Relaxed point defects in UZrC2 (R-3m)

Each is one defect in a periodic cell, named by the atoms that it adds and removes. Nearby atoms may have rearranged, and its site needn't be the most stable one. Unless it was free, the lattice is the bulk crystal's, which may come from another functional.

One C vacancy (C31U16Zr16), relaxed in LDA:
63
Lattice="6.6515 -3.8402 -5.6258 0 7.6805 -5.6258 6.6515 3.8402 5.6258" pbc="T T T"
U 6.652 3.84 -11.247
C 6.652 1.923 -9.825
C 4.991 4.799 -9.825
C 8.312 4.799 -9.825
Zr 6.652 0.018 -8.438
Zr 3.341 5.752 -8.438
Zr 9.962 5.752 -8.438
U 3.333 1.924 -5.633
U 9.97 1.924 -5.633
U 6.652 2.022 -5.607
U 5.077 4.749 -5.607
U 8.226 4.749 -5.607
U 6.652 7.672 -5.633
C 3.325 0.003 -4.188
C 9.978 0.003 -4.188
C 6.652 0.063 -4.231
C 1.666 2.878 -4.188
C 5.006 2.89 -4.164
C 8.297 2.89 -4.164
C 11.637 2.878 -4.188
C 3.381 5.729 -4.231
C 6.652 5.741 -4.164
C 9.922 5.729 -4.231
C 4.992 8.639 -4.188
C 8.311 8.639 -4.188
Zr 6.652 -1.841 -2.872
Zr 1.731 6.681 -2.872
Zr 11.572 6.681 -2.872
Zr 1.664 0.961 -2.81
Zr 4.989 0.968 -2.816
Zr 8.314 0.968 -2.816
Zr 11.639 0.961 -2.81
Zr 3.333 3.836 -2.816
Zr 6.652 3.84 -2.772
Zr 9.97 3.836 -2.816
Zr 4.996 6.716 -2.816
Zr 8.307 6.716 -2.816
Zr 6.652 9.6 -2.81
C 5.006 -0.977 -1.438
C 8.297 -0.977 -1.438
C 3.324 1.919 -1.435
C 6.652 1.915 -1.423
C 9.979 1.919 -1.435
C 1.657 4.823 -1.438
C 4.985 4.803 -1.423
C 8.318 4.803 -1.423
C 11.646 4.823 -1.438
C 3.303 7.674 -1.438
C 6.652 7.683 -1.435
C 10 7.674 -1.438
U 3.347 -0.007 -0.014
U 9.956 -0.007 -0.014
U 1.667 2.902 -0.014
U 4.986 2.879 0.008
U 8.317 2.879 0.008
U 11.636 2.902 -0.014
U 6.652 5.763 0.008
U 4.972 8.626 -0.014
U 8.331 8.626 -0.014
C 6.652 3.84 1.445
C 4.979 2.874 4.197
C 8.324 2.874 4.197
C 6.652 5.772 4.197
